Relaxed surfaces of CaMgZnP2 (P3m1)

Miller indices refer to the conventional cell with roughly a = 4.1 Å, c = 6.9 Å. A slab's termination, or an adsorbate's site, needn't be the most stable one. Unless it was free, the lattice is the bulk crystal's, which may come from another functional.

A (01-11) slab (5 Ca, 5 Mg, 10 P and 5 Zn atoms), relaxed in r2SCAN with the first 9 atoms held:
25
Lattice="4.1174 0 0 -2.0587 7.7491 0 0 0 29.5633" pbc="T T F"
P 0 3.744 11.85
Zn 2.059 4.965 12.556
Mg 2.059 7.65 13.842
P 2.059 1.149 14.534
Ca 0 3.276 14.77
P 2.059 5.385 15.016
Zn 0 6.606 15.722
Mg 2.059 1.542 17.008
P 0 2.79 17.7
Mg 2.059 4.369 7.708
P 0 5.664 8.056
Ca 0 0.027 8.479
P 2.059 2.103 8.694
Zn 0 3.222 9.462
Mg 0 5.97 10.595
P 2.059 7.227 11.343
Ca 2.059 1.633 11.604
Ca 2.059 4.915 17.949
P 0 7.02 18.186
Zn 0 0.51 18.887
Mg 0 3.274 20.154
P 2.059 4.426 21.003
Ca 0 6.519 21.085
P 0 0.886 21.326
Zn 2.059 2.103 21.562

A (11-20) slab (6 Ca, 6 Mg, 12 P and 6 Zn atoms), relaxed in r2SCAN:
30
Lattice="6.88 0 0 0 7.1316 0 0 0 25.3136" pbc="T T F"
P 4.963 2.294 7.406
Mg 4.248 4.673 7.503
P 1.757 4.795 7.531
Ca 0.045 0.059 7.666
Zn 2.65 2.61 7.93
Ca 6.845 3.553 9.47
Zn 2.479 5.889 9.548
P 5.127 5.933 9.485
P 1.74 1.168 9.622
Mg 4.327 1.165 9.565
P 5.085 2.358 11.648
P 1.759 4.747 11.631
Mg 4.31 4.744 11.582
Zn 2.516 2.38 11.672
Ca 6.877 7.119 11.667
Ca 6.877 3.553 13.647
Zn 2.516 5.946 13.641
P 1.759 1.181 13.682
Mg 4.31 1.179 13.732
P 5.085 5.923 13.665
P 1.74 4.734 15.692
Mg 4.327 4.731 15.749
Zn 2.479 2.323 15.765
P 5.127 2.367 15.829
Ca 6.845 7.119 15.843
Zn 2.65 6.175 17.383
Ca 0.045 3.625 17.647
Mg 4.248 1.107 17.811
P 1.757 1.229 17.783
P 4.963 5.86 17.908

A (0001) slab (2 Ca, 2 Mg, 4 P and 2 Zn atoms), relaxed in r2SCAN with the first 4 atoms held:
10
Lattice="4.1174 0 0 -2.0587 3.5658 0 0 0 26.9879" pbc="T T F"
P 0 2.377 11.838
Zn 2.059 1.189 12.598
Mg 0 2.377 14.39
P 2.059 1.189 15.179
Mg 0 2.377 7.599
P 2.059 1.189 8.259
Ca 0 0 10.086
Ca 0 0 16.947
P 0 2.377 18.821
Zn 2.059 1.189 19.161

A (01-12) slab (6 Ca, 6 Mg, 12 P and 6 Zn atoms), relaxed in r2SCAN with the first 10 atoms held:
30
Lattice="4.1174 0 0 0 9.9093 0 0 0 28.2952" pbc="T T F"
P 2.059 7.205 12.461
Zn 0 8.588 12.74
Ca 0 5.128 12.903
Mg 0 1.633 13.101
P 2.059 3.037 13.358
P 0 9.771 14.937
Zn 2.059 1.245 15.216
Ca 2.059 7.694 15.378
Mg 2.059 4.2 15.577
P 0 5.603 15.834
P 2.059 2.116 7.593
Ca 0 0.079 7.938
Zn 0 3.143 8.091
Mg 0 6.483 8.215
P 2.059 7.802 8.277
P 0 4.694 9.962
Zn 2.059 6.028 10.285
Ca 2.059 2.531 10.469
Mg 2.059 8.943 10.564
P 0 0.432 10.889
P 2.059 2.418 17.392
Zn 0 3.769 17.682
Ca 0 0.373 17.94
Mg 0 6.774 18.02
P 2.059 8.119 18.446
Zn 2.059 6.07 19.723
P 0 4.915 19.88
Ca 2.059 2.8 20.359
Mg 2.059 9.489 20.626
P 0 0.9 20.807

A (11-20) slab (12 Ca, 12 Mg, 24 P and 12 Zn atoms), relaxed in r2SCAN:
60
Lattice="9.9093 0 0 0.3558 9.9029 0 0 0 27.3723" pbc="T T F"
P 0.417 2.96 7.414
Mg 1.578 5.168 7.528
P 9.769 7.009 7.554
Ca 9.843 0.017 7.673
Zn 8.868 4.824 7.931
P 7.711 0.467 9.495
Ca 2.455 2.498 9.541
Mg 9.048 2.631 9.55
P 3.074 5.388 9.479
P 7.222 4.529 9.623
Zn 1.146 7.275 9.577
Ca 7.814 7.409 9.628
P 2.375 9.487 9.589
Mg 3.979 7.634 9.702
Zn 6.352 2.357 9.965
Mg 6.393 0.145 11.62
P 4.628 2.04 11.606
P 0.501 2.929 11.644
Zn 8.6 4.766 11.65
Ca 5.123 4.956 11.576
Mg 1.658 5.17 11.582
P 5.588 7.862 11.568
Zn 3.732 9.793 11.615
Ca 10.239 9.895 11.643
P 9.765 6.972 11.683
P 7.777 0.445 13.686
Zn 6.026 2.317 13.686
Ca 2.558 2.513 13.686
Mg 8.98 2.663 13.686
P 7.197 4.488 13.686
P 3.04 5.425 13.686
Zn 1.252 7.259 13.686
Ca 7.694 7.386 13.686
Mg 4.201 7.641 13.686
P 2.436 9.479 13.686
P 0.501 2.929 15.729
Zn 8.6 4.766 15.723
P 9.765 6.972 15.689
Ca 10.239 9.895 15.729
Mg 6.393 0.145 15.753
P 4.628 2.04 15.766
Ca 5.123 4.956 15.796
Mg 1.658 5.17 15.79
P 5.588 7.862 15.805
Zn 3.732 9.793 15.757
Zn 6.352 2.357 17.407
P 7.222 4.529 17.749
Ca 7.814 7.409 17.744
Mg 3.979 7.634 17.67
Ca 2.455 2.498 17.831
Mg 9.048 2.631 17.823
Zn 1.146 7.275 17.795
P 2.375 9.487 17.783
P 7.711 0.467 17.878
P 3.074 5.388 17.893
Zn 8.868 4.824 19.442
Ca 9.843 0.017 19.7
Mg 1.578 5.168 19.844
P 9.769 7.009 19.818
P 0.417 2.96 19.958
